Relaxed structures: amorphous Ge33Te50Se17

A learned potential made each cell by melting and quenching, and DFT then relaxed it at 0 K.

A cell of the glass, with its volume free (33 Ge, 17 Se and 50 Te atoms), relaxed in r2SCAN+rVV10:
100
Lattice="14.8671 0 0 0 14.8671 0 0 0 14.8671" pbc="T T T"
Se 4.143 5.729 0.065
Te 0.268 11.162 0.207
Te 0.162 6.956 0.281
Ge 12.551 11.202 0.504
Te 5.331 0.014 0.555
Se 10.538 2.15 0.639
Se 10.673 6.164 1.051
Ge 10.052 14.715 1.099
Ge 1.577 4.821 1.199
Te 7.097 10.997 1.537
Te 12.362 13.616 1.616
Ge 9.89 8.315 1.718
Te 3.481 9.043 1.975
Te 12.174 9.44 2.331
Te 3.234 11.725 2.482
Te 7.666 4.064 2.556
Te 14.125 4.08 2.683
Te 8.183 0.183 2.912
Ge 14.489 1.306 2.986
Te 4.923 3.12 3.333
Te 8.006 8.339 3.55
Te 2.394 1.678 3.977
Te 2.784 5.973 3.997
Ge 9.33 2.418 4.11
Te 0.143 12.927 4.06
Ge 8.222 5.874 4.351
Ge 7.394 12.776 4.386
Ge 1.216 3.927 4.454
Se 12.514 1.243 4.573
Te 0.61 7.565 4.613
Te 10.809 5.376 4.781
Te 11.308 12.054 4.929
Ge 3.815 11.933 5.038
Te 5.276 14.08 5.337
Te 11.522 7.935 5.518
Ge 13.019 13.953 5.458
Ge 5.834 3.46 5.756
Te 4.596 9.633 5.885
Se 6.539 5.776 6.039
Ge 1.634 12.414 6.155
Te 7.828 1.925 6.293
Ge 9.137 12.69 6.262
Se 0.371 4.081 6.673
Ge 0.675 6.427 6.968
Se 8.347 10.505 7.048
Se 3.936 3.015 7.15
Se 0.689 10.447 7.173
Te 1.464 14.51 7.667
Te 11.397 3.393 7.828
Ge 2.813 9.561 7.786
Ge 11.933 7.618 8.041
Te 13.557 14.029 8.036
Te 2.889 6.995 8.288
Te 10.284 14.048 8.288
Te 10.065 5.779 8.789
Se 14.086 6.975 8.78
Te 12.07 10.074 8.951
Te 6.135 14.616 8.97
Ge 5.077 2.147 9.059
Ge 9.5 10.373 9.092
Te 6.79 4.075 9.472
Se 3.704 10.915 9.507
Te 14.726 2.594 10.203
Ge 12.181 2.939 10.241
Te 6.104 8.796 10.224
Te 8.932 12.641 10.266
Te 8.62 2.306 10.514
Te 8.815 8.27 10.518
Te 3.415 2.34 11.128
Te 0.423 12.929 11.091
Ge 11.206 5.063 11.26
Se 1.273 5.657 11.476
Se 0.435 9.258 11.453
Ge 5.673 14.408 11.549
Te 11.394 0.793 11.636
Ge 2.442 10.986 11.649
Ge 3.192 14.516 11.582
Ge 5.318 6.777 12.043
Se 12.103 7.16 12.085
Te 6.178 11.876 12.312
Ge 5.52 3.67 12.483
Ge 0.074 3.866 12.451
Te 9.004 4.954 12.641
Ge 14.289 11.155 12.612
Se 3.569 8.466 12.702
Te 7.176 1.488 12.84
Te 11.725 10.845 12.93
Ge 1.396 7.5 12.96
Se 12.822 4.194 13.588
Ge 10.272 6.977 13.692
Ge 12.25 1.886 13.869
Te 9.31 13.443 13.871
Te 1.483 2.571 14.169
Te 3.029 13.976 14.218
Te 8.883 9.196 14.286
Te 6.442 7.173 14.633
Ge 6.887 12.869 14.635
Te 14.315 0.545 14.831
Ge 5.131 9.634 14.812
Se 4.909 3.482 14.859

A cell of the glass, with its volume free (33 Ge, 17 Se and 50 Te atoms), relaxed in r2SCAN+rVV10:
100
Lattice="14.8055 0 0 0 14.8055 0 0 0 14.8055" pbc="T T T"
Te 2.123 13.281 0.148
Te 6.011 0.437 0.318
Ge 8.662 8.821 0.342
Ge 11.918 3.302 0.535
Te 6.107 4.674 0.561
Ge 3.452 4.731 0.786
Ge 8.287 1.449 1.088
Te 11.314 5.627 1.453
Te 3.033 7.251 1.458
Se 13.377 12.011 1.486
Ge 14.466 9.915 1.592
Ge 14.02 6.057 1.924
Te 13.121 1.525 1.99
Te 9.46 14.162 2.047
Te 2.028 3.091 2.234
Se 1.904 10.271 2.302
Te 7.469 3.434 2.616
Te 8.332 7.528 2.602
Te 1.367 14.309 2.767
Te 6.696 11.745 2.86
Se 13.363 8.362 3.129
Ge 11.048 0.848 3.401
Ge 7.934 9.713 3.944
Ge 1.406 11.98 3.922
Ge 2.712 6.628 3.981
Te 10.423 10.55 3.955
Ge 1.495 4.547 4.32
Te 4.51 1.184 4.414
Se 10.104 2.764 4.38
Te 13.781 4.934 4.396
Se 4.981 5.956 4.434
Se 14.134 11.405 5.045
Te 7.249 13.081 5.22
Te 8.16 5.631 5.292
Ge 14.394 9.031 5.26
Te 11.883 14.162 5.355
Te 0.531 0.453 5.565
Te 10.8 6.299 5.63
Ge 9.837 12.499 5.588
Te 2.083 8.403 5.792
Te 3.252 12.002 5.761
Ge 2.967 14.61 6.048
Te 6.275 2.471 6.121
Te 6.853 9.603 6.342
Ge 4.684 4.743 6.453
Te 2.267 3.87 6.732
Ge 10.554 1.834 6.773
Ge 10.167 9.217 6.805
Ge 7.363 7.189 7.223
Te 12.94 3.254 7.3
Te 12.878 8.423 7.335
Se 10.168 11.695 7.777
Se 8.982 3.681 8.117
Ge 13.311 11.224 8.114
Ge 10.97 5.348 8.246
Se 3.324 0.424 8.334
Se 5.485 6.075 8.278
Ge 5.508 1.32 8.433
Te 14.142 14.24 8.421
Se 7.274 14.543 8.608
Se 0.893 10.308 8.793
Te 9.233 7.58 9.035
Te 4.361 11.394 8.994
Ge 1.863 12.619 8.955
Te 11.391 0.284 9.55
Te 2.237 6.646 9.673
Ge 12.769 2.533 9.797
Ge 6.15 12.912 10.054
Ge 9.481 2.372 10.154
Te 6.23 8.962 10.19
Te 4.951 3.049 10.31
Te 0.425 2.398 10.639
Te 12.254 11.426 10.793
Ge 14.024 13.505 10.988
Te 14.749 7.272 11.115
Ge 3.959 7.903 11.19
Te 7.987 11.539 11.245
Te 11.246 4.078 11.27
Ge 0.311 10.162 11.264
Se 1.455 12.838 11.449
Se 4.927 14.187 11.645
Te 7.232 2.906 11.851
Te 11.011 9.011 12.165
Te 9.085 13.927 12.273
Se 5.088 6.236 12.534
Ge 6.816 7.88 12.561
Ge 6.825 0.301 12.694
Te 2.758 9.611 12.727
Ge 0.016 1.88 13.157
Te 2.468 4.259 13.212
Te 13.156 14.612 13.319
Te 9.094 6.823 13.425
Ge 1.3 7.406 13.621
Te 9.825 2.346 13.92
Te 2.452 1.375 13.954
Se 13.811 3.901 14.011
Ge 14.546 12.296 14.096
Se 14.113 8.748 14.375
Te 6.329 9.688 14.383
Te 10.779 10.294 14.639

A cell of the glass, with its volume free (33 Ge, 17 Se and 50 Te atoms), relaxed in r2SCAN+rVV10:
100
Lattice="14.8581 0 0 0 14.8581 0 0 0 14.8581" pbc="T T T"
Se 12.795 8.24 0.011
Te 4.746 11.674 0.005
Ge 1.399 3.635 0.324
Te 4.957 7.315 0.319
Ge 3.425 9.432 0.323
Ge 0.124 0.071 0.573
Te 8.826 9.994 0.763
Te 10.337 1.726 1.046
Ge 12.363 3.364 0.968
Te 1.196 6.275 1.056
Te 0.966 11.975 1.344
Te 7.125 4.167 1.441
Ge 10.004 7.412 1.654
Ge 13.62 6.939 1.838
Te 3.407 3.077 1.984
Te 14.592 2.443 2.052
Te 6.79 14.753 2.182
Te 6.132 11.199 2.316
Se 12.45 13.983 2.255
Te 11.749 5.283 2.635
Ge 11.873 9.891 2.59
Ge 13.504 11.846 2.702
Te 2.359 9.539 2.807
Te 7.867 6.292 3.006
Te 2.394 13.609 3.105
Ge 7.282 2.236 3.178
Se 13.706 8.487 3.593
Ge 3.923 11.561 3.635
Te 9.919 1.964 3.826
Te 4.157 7.65 4.095
Ge 9.964 13.953 4.109
Ge 2.665 3.801 4.386
Se 0.94 5.458 4.474
Se 10.8 10.819 4.688
Se 14.509 12.109 4.9
Te 7.18 13.956 4.917
Se 1.952 1.642 5.186
Te 5.994 2.164 5.466
Ge 13.867 0.389 5.564
Te 12.73 2.93 5.637
Te 4.798 4.693 5.584
Te 10.127 7.9 5.71
Te 7.564 8.991 5.861
Ge 12.449 11.917 6.008
Te 4.566 11.359 6.135
Se 1.075 8.978 6.242
Ge 3.461 8.991 6.192
Ge 14.55 4.6 6.33
Se 11.487 14.127 6.294
Te 9.553 5.102 6.378
Te 13.253 6.763 7.082
Te 8.987 1.853 7.496
Ge 1.677 1.691 7.567
Te 8.041 12.963 7.825
Se 14.807 0.137 7.92
Te 7.524 5.536 8.212
Te 4.463 7.688 8.233
Te 1.299 4.151 8.334
Ge 11.402 5.421 8.335
Ge 0.441 10.004 8.338
Te 12.825 10.844 8.369
Ge 7.249 8.321 8.462
Te 3.899 0.776 8.654
Te 2.325 11.65 9.164
Te 6.397 11.292 9.324
Ge 10.349 2.173 9.587
Te 12.596 3.419 9.562
Ge 7.782 14.683 9.788
Ge 3.119 9.285 9.92
Te 9.98 6.892 9.99
Te 4.951 3.471 10.053
Te 0.829 8.048 10.075
Te 10.301 14.627 10.745
Ge 6.973 2.009 10.864
Te 12.389 7.589 11.183
Ge 3.23 0.593 11.332
Se 8.976 3.313 11.309
Te 0.921 2.084 11.401
Te 6.417 5.606 11.563
Te 6.529 13.137 11.555
Te 4.832 9.517 11.815
Se 9.463 10.14 11.898
Se 2.464 6.015 12.099
Te 2.284 13.217 12.492
Ge 4.525 7 12.611
Ge 9.54 1.167 13.017
Ge 2.916 2.738 13.042
Te 13.589 0.584 13.158
Te 6.789 0.882 13.23
Ge 8.056 8.65 13.34
Te 12.796 4.145 13.392
Ge 0.593 7.23 13.368
Ge 11.787 6.562 13.484
Se 1.513 9.506 13.792
Ge 10.248 11.214 13.811
Se 12.596 11.535 13.998
Se 9.477 6.462 14.15
Se 9.588 13.494 14.352
Te 2.76 0.287 14.52
Ge 11.994 13.798 14.691

A cell of the glass, with its volume free (33 Ge, 17 Se and 50 Te atoms), relaxed in r2SCAN+rVV10:
100
Lattice="14.917 0 0 0 14.917 0 0 0 14.917" pbc="T T T"
Te 1.282 1.231 0.434
Te 3.294 5.402 0.614
Ge 11.146 1.657 0.671
Ge 8.692 11.78 1.35
Te 5.792 2.935 1.46
Te 3.311 14.624 1.515
Ge 14.18 14.64 1.494
Te 4.001 11.347 1.597
Te 11.229 11.583 1.847
Ge 5.707 9.415 1.925
Se 14.729 4.076 2.011
Te 14.89 12.165 1.98
Te 8.397 14.296 2.018
Te 11.569 8.895 2.06
Se 11.593 5.059 2.486
Se 7.91 6.012 2.533
Se 7.642 10.339 2.96
Te 14.915 7.059 3.063
Ge 12.871 3.094 3.29
Te 1.823 3.399 3.444
Ge 9.604 4.874 3.731
Te 4.504 7.943 3.738
Ge 6.649 2.268 3.814
Te 13.517 0.433 3.953
Te 0.991 9.416 4.082
Te 9.258 2.318 4.193
Ge 6.423 6.33 4.36
Te 0.367 13.05 4.593
Te 5.547 0.046 4.654
Ge 0.879 5.399 4.878
Te 5.475 4.077 5.342
Te 12.519 11.78 5.596
Te 13.446 4.237 5.718
Te 10.039 6.226 6.005
Ge 14.213 9.881 6.028
Se 9.527 14.112 6.123
Te 7.667 7.634 6.229
Se 10.507 10.291 6.422
Ge 7.234 14.498 6.568
Se 13.267 7.831 6.786
Te 2.205 6.202 6.942
Ge 8.583 3.843 7.055
Te 2.046 1.539 7.155
Ge 14.431 2.38 7.42
Te 13.321 0.078 7.533
Se 6.282 12.542 7.587
Te 1.284 10.197 7.773
Se 10.784 2.9 7.992
Ge 0.334 7.686 8.128
Te 7.028 1.58 8.255
Ge 9.994 13.64 8.498
Ge 10.7 11.132 8.597
Te 4.816 9.881 8.828
Ge 1.004 14.253 8.84
Ge 9.52 1.169 9.044
Te 3.341 2.896 9.178
Se 14.448 3.977 9.215
Te 7.544 5.188 9.234
Ge 7.849 12.701 9.376
Se 12.691 10.454 9.669
Te 3.951 14.152 9.922
Te 8.615 10.29 9.966
Te 3.148 7.949 10.1
Ge 3.727 11.599 10.456
Ge 12.12 2.778 10.621
Ge 1.173 2.885 10.624
Te 14.792 7.256 10.579
Te 1.099 11.388 10.638
Te 11.425 5.494 10.825
Se 0.37 0.645 10.92
Ge 9.001 4.356 11.139
Se 9.563 1.966 11.345
Te 6.967 14.11 11.423
Te 4.9 6.427 11.526
Te 11.112 13.404 11.621
Ge 11.758 10.839 11.888
Ge 2.96 0.197 12.308
Te 5.638 2.806 12.425
Se 4.902 10.874 12.412
Te 1.491 4.39 12.677
Te 10.299 8.723 12.812
Ge 8.905 13.51 13.071
Te 1.522 12.877 13.185
Te 7.756 4.728 13.418
Ge 11.956 5.282 13.443
Te 12.676 2.812 13.6
Te 13.752 10.673 13.651
Ge 4.128 7.237 13.913
Te 1.944 8.684 13.976
Ge 3.172 10.958 14.027
Se 8.057 11.473 13.999
Ge 3.313 3.077 14.11
Se 13.705 6.696 14.175
Te 5.037 14.152 14.232
Ge 6.62 1.376 14.437
Ge 12.335 8.676 14.475
Te 9.867 6.299 14.607
Ge 8.996 0.529 14.657
Te 6.438 8.207 14.695
Se 12.38 14.533 14.889

A cell of the glass, with its volume free (33 Ge, 17 Se and 50 Te atoms), relaxed in r2SCAN+rVV10:
100
Lattice="14.8313 0 0 0 14.8313 0 0 0 14.8313" pbc="T T T"
Te 11.595 7.54 0.058
Ge 8.27 9.552 0.281
Ge 4.362 1.275 0.506
Te 3.735 10.08 0.521
Te 1.04 11.196 0.462
Te 0.486 2.297 0.736
Te 6.163 8.104 0.89
Te 8.715 4.954 1.006
Te 14.683 6.187 1.288
Ge 11.253 0.108 1.386
Ge 2.876 3.073 1.398
Ge 5.497 11.922 1.415
Te 8.689 0.455 1.531
Se 11.679 12.649 1.55
Te 0.804 14.648 1.843
Se 9.856 9.698 1.997
Te 4.946 14.316 2.325
Te 1.898 7.544 2.489
Ge 9.361 12.103 2.499
Ge 0.68 9.849 2.676
Te 6.418 5.258 2.87
Se 12.281 1.567 3.065
Te 10.032 4.186 3.377
Se 13.271 9.508 3.434
Se 5.978 10.8 3.527
Ge 8.758 1.899 3.668
Te 2.831 4.074 3.781
Ge 14.101 0.296 3.894
Te 6.21 2.506 3.869
Se 2.12 11.092 4.183
Te 9.1 7.934 4.645
Ge 2.768 1.615 4.986
Ge 8.117 5.464 4.999
Te 12.834 5.609 4.972
Te 13.202 12.985 5.039
Te 9.762 11.577 5.293
Ge 13.602 8.11 5.379
Ge 7.222 11.756 5.365
Te 10.156 0.892 5.636
Te 0.103 2.055 5.764
Ge 0.666 12.056 5.811
Te 5.315 7.8 6.029
Te 6.166 14.12 5.954
Te 1.136 7.273 6.241
Ge 6.143 4.004 6.477
Ge 2.545 9.554 6.948
Ge 10.012 7.795 7.044
Te 2.267 13.741 6.964
Ge 8.119 0.536 7.204
Te 3.762 2.609 7.32
Te 6.364 10.122 7.312
Ge 3.051 5.213 7.422
Te 12.225 9.144 7.399
Ge 12.886 5.439 7.641
Se 0.292 10.606 7.625
Se 10.393 5.419 7.699
Ge 0.189 0.28 7.815
Te 5.542 6.144 8.284
Te 7.528 2.742 8.418
Te 12.811 13.789 8.432
Se 12.88 3.184 8.553
Ge 14.424 7.231 8.727
Se 8.683 8.275 9.01
Te 9.121 13.864 9.102
Te 3.386 8.778 9.52
Ge 4.224 11.509 9.572
Te 4.704 14.604 9.558
Te 1.557 5.328 9.722
Se 1.084 1.207 9.83
Ge 9.813 6.39 9.947
Ge 14.763 3.298 10.007
Ge 0.634 12.562 10.443
Ge 6.941 13.609 10.53
Te 6.604 11.064 10.777
Te 12.158 6.847 10.975
Te 8.237 4.641 11.07
Te 14.279 10.076 11.065
Ge 12.212 13.88 11.069
Se 4.754 3.376 11.334
Te 11.022 11.596 11.469
Ge 1.978 9.581 11.568
Ge 11.762 4.199 11.73
Ge 4.921 1.044 11.823
Te 10.576 0.89 12.006
Te 2.889 11.996 12.014
Se 14.161 3.626 12.242
Se 7.066 0.225 12.459
Te 14.268 13.69 12.685
Te 9.697 8.531 13.102
Te 6.991 6.231 13.235
Te 2.502 7.654 13.207
Ge 13.075 11.22 13.325
Se 3.185 0.535 13.395
Ge 5.237 4.22 13.522
Te 14.516 7.536 13.666
Te 12.179 1.469 14.17
Te 11.524 4.748 14.522
Te 7.54 12.003 14.568
Se 6.337 2.457 14.706
Se 3.325 4.924 14.77

A cell of the glass, with its volume free (33 Ge, 17 Se and 50 Te atoms), relaxed in r2SCAN+rVV10:
100
Lattice="14.8805 0 0 0 14.8805 0 0 0 14.8805" pbc="T T T"
Ge 9.265 11.933 0.029
Te 11 14.163 0.171
Ge 6.246 14.062 0.499
Te 1.214 14.765 0.644
Se 6.712 4.692 0.685
Se 7.721 1.247 0.8
Te 12.851 10.954 0.995
Te 10.853 3.332 1.229
Se 14.193 1.39 1.475
Ge 11.025 9.138 1.551
Se 12.403 7.217 1.976
Ge 8.552 4.251 2.063
Ge 2.669 5.957 2.1
Ge 9.249 14.807 2.123
Te 3.164 2.236 2.196
Te 7.705 12.644 2.38
Te 0.195 5.284 2.569
Te 3.022 8.461 2.748
Ge 0.699 2.763 2.88
Se 1.124 11.578 2.893
Ge 1.879 13.794 2.994
Se 8.8 6.377 3.142
Te 12.363 12.725 3.055
Te 5.665 7.964 3.225
Te 4.086 4.429 3.638
Ge 11.113 6.192 3.672
Te 9.82 9.771 3.711
Te 11.789 3.668 3.847
Te 4.402 14.058 3.75
Te 7.787 2.66 4.11
Te 4.879 11.381 4.148
Ge 9.829 0.777 4.548
Ge 11.943 10.866 4.886
Ge 0.978 14.834 5.048
Se 0.168 2.177 5.131
Te 14.061 9.209 5.224
Ge 0.777 11.241 5.231
Te 8.022 13.806 5.493
Se 11.319 7.261 5.788
Ge 5.617 8.024 5.857
Ge 3.126 11.039 6.082
Ge 8.414 4.192 6.203
Te 4.58 1.948 6.43
Te 14.344 13.215 6.352
Ge 2.733 0.163 6.778
Te 1.595 5.179 6.854
Te 6.118 5.577 6.858
Te 7.614 9.336 6.93
Ge 10.502 5.405 6.979
Te 3.354 8.613 7.011
Te 10.598 12.009 6.956
Te 12.343 3.678 7.425
Se 7.972 2.711 7.932
Ge 2.846 3.18 7.932
Te 3.751 12.859 7.896
Te 8.364 13.835 8.292
Se 1.441 1.332 8.503
Ge 7.517 7.221 8.474
Ge 14.57 4.86 8.746
Se 12.35 0.451 8.771
Te 13.988 7.478 8.778
Te 12.442 11.17 8.942
Se 9.651 6.313 9.03
Ge 10.033 0.695 9.544
Ge 9.694 3.283 9.892
Te 3.932 4.355 9.993
Te 1.286 13.088 10.13
Ge 12.384 13.473 10.236
Te 5.293 0.109 10.257
Te 9.435 9.965 10.577
Te 1.537 10.136 10.693
Te 6.231 7.11 10.756
Se 5.655 11.031 10.821
Te 12.386 7.184 10.996
Ge 5.358 2.558 11.211
Te 1.706 7.157 11.16
Se 10.204 13.745 11.228
Te 13.585 3.084 11.505
Ge 3.099 14.444 11.641
Ge 7.172 9.388 11.711
Te 7.788 3.258 11.92
Ge 3.671 10.7 12.117
Te 14.161 13.523 12.122
Te 1.944 1.743 12.536
Te 11.062 2.588 12.558
Ge 14.379 6.785 12.656
Te 10.956 10.557 12.842
Ge 9.189 0.361 13.353
Ge 7.371 5.707 13.377
Te 10.072 6.128 13.443
Se 7.635 13.099 13.435
Te 4.411 2.272 13.639
Te 3.544 12.809 13.647
Te 14.513 4.396 13.715
Ge 2.44 7.524 13.679
Se 4.195 9.1 13.792
Ge 9.867 8.57 14.276
Te 7.378 9.296 14.351
Se 3.365 5.6 14.692
Te 0.222 8.394 14.678
